Relaxed crystal structures

InAsO4·H2O (P-1), relaxed in r2SCAN+rVV10:
{"group": "P-1", "cell": {"a": 5.446, "b": 5.69, "c": 6.654, "alpha": 98.98, "beta": 94.7, "gamma": 107.31}, "sites": [["In", "2i", 0.1289, 0.2268, 0.222], ["H", "2i", 0.3895, 0.8627, 0.2741], ["H", "2i", 0.4322, 0.8893, 0.7899], ["As", "2i", 0.2376, 0.3793, 0.7443], ["O", "2i", 0.0414, 0.2602, 0.5226], ["O", "2i", 0.1542, 0.1519, 0.8917], ["O", "2i", 0.1895, 0.6439, 0.8618], ["O", "2i", 0.4167, 0.0426, 0.279], ["O", "2i", 0.4433, 0.5689, 0.271]]}

In(OH)3 (R3c), relaxed in r2SCAN+rVV10:
{"group": "R3c", "cell": {"a": 5.534, "c": 14.342}, "sites": [["In", "6a", 0, 0, 0], ["O", "18b", 0.3503, 0.0018, 0.2506], ["H", "18b", 0.204, 0.8977, 0.296]]}

In(OH)3 (Cc), relaxed in r2SCAN+rVV10:
{"group": "Cc", "cell": {"a": 8.742, "b": 5.566, "c": 5.485, "beta": 116.25}, "sites": [["In", "4a", 0.998, 0.2502, 0.997], ["O", "4a", 0.5731, 0.0951, 0.2042], ["O", "4a", 0.4202, 0.5967, 0.288], ["O", "4a", 0.2443, 0.1056, 0.2545], ["H", "4a", 0.5207, 0.2097, 0.0511], ["H", "4a", 0.2998, 0.6113, 0.2506], ["H", "4a", 0.261, 1.0073, 0.1216]]}

In(OH)3 (Cc), relaxed in r2SCAN:
{"group": "Cc", "cell": {"a": 8.832, "b": 5.597, "c": 5.522, "beta": 116.54}, "sites": [["In", "4a", 0.998, 0.2509, 0.997], ["O", "4a", 0.5708, 0.0938, 0.2044], ["O", "4a", 0.4226, 0.5953, 0.2872], ["O", "4a", 0.2445, 0.1093, 0.2521], ["H", "4a", 0.5209, 0.2084, 0.0529], ["H", "4a", 0.3035, 0.6104, 0.2483], ["H", "4a", 0.2608, 0.0121, 0.1198]]}

In(OH)F2 (Cc), relaxed in r2SCAN+rVV10:
{"group": "Cc", "cell": {"a": 8.698, "b": 5.077, "c": 5.785, "beta": 119.76}, "sites": [["In", "4a", 0, 0.2416, 0], ["F", "4a", 0.5806, 0.0805, 0.2476], ["O", "4a", 0.4118, 0.5833, 0.2458], ["F", "4a", 0.2519, 0.0746, 0.2489], ["H", "4a", 0.3239, 0.6879, 0.2604]]}

In(OH)2F (Cc), relaxed in r2SCAN+rVV10:
{"group": "Cc", "cell": {"a": 8.828, "b": 5.563, "c": 5.46, "beta": 118.54}, "sites": [["In", "4a", 0, 0.2395, 0], ["F", "4a", 0.5878, 0.0587, 0.2586], ["O", "4a", 0.4238, 0.5924, 0.2806], ["O", "4a", 0.2534, 0.0982, 0.248], ["H", "4a", 0.3077, 0.6224, 0.2491], ["H", "4a", 0.2662, 0.0049, 0.1084]]}

In(OH)3 (P31m), relaxed in r2SCAN+rVV10:
{"group": "P31m", "cell": {"a": 5.815, "c": 4.694}, "sites": [["In", "2b", "1/3", "2/3", 0], ["O", "3c", 0.364, 0, 0.2319], ["O", "3c", 0.6013, 0, 0.7296], ["H", "3c", 0.4403, 0, 0.4192], ["H", "3c", 0.7438, 0, 0.6243]]}

In(OH)3 (Cc), relaxed in PBEsol:
{"group": "Cc", "cell": {"a": 8.66, "b": 5.586, "c": 5.436, "beta": 115.45}, "sites": [["In", "4a", 0.998, 0.25, 0.997], ["O", "4a", 0.5752, 0.0978, 0.1994], ["O", "4a", 0.4187, 0.6009, 0.2946], ["O", "4a", 0.2445, 0.1044, 0.2538], ["H", "4a", 0.517, 0.2133, 0.042], ["H", "4a", 0.2941, 0.612, 0.2534], ["H", "4a", 0.2625, 0.011, 0.1142]]}
